Relaxed surfaces of MgS5ZnGa2 (Pm)

Miller indices refer to the conventional cell with roughly a = 6.4 Å, b = 3.7 Å, c = 16.0 Å, beta = 90.0°. A slab's termination, or an adsorbate's site, needn't be the most stable one. Unless it was free, the lattice is the bulk crystal's, which may come from another functional.

A (001) slab (4 Ga, 2 Mg, 10 S and 2 Zn atoms), relaxed in r2SCAN with the first 6 atoms held:
18
Lattice="3.7346 0 0 0 6.4869 0 0 0 26.4918" pbc="T T F"
Ga 1.867 1.069 11.299
Zn 0 4.334 11.325
S 1.867 1.072 13.452
S 0 4.332 13.498
Mg 1.867 3.282 14.808
Mg 0 6.444 14.841
S 0 0.01 7.157
S 1.867 3.3 7.173
Zn 0 2.216 7.954
Ga 1.867 5.407 7.952
S 0 2.144 10.342
S 1.867 5.433 10.296
S 0 2.149 16.146
S 1.867 5.408 16.197
Ga 0 2.15 18.332
Ga 1.867 5.403 18.377
S 1.867 1.083 19.325
S 0 4.306 19.328
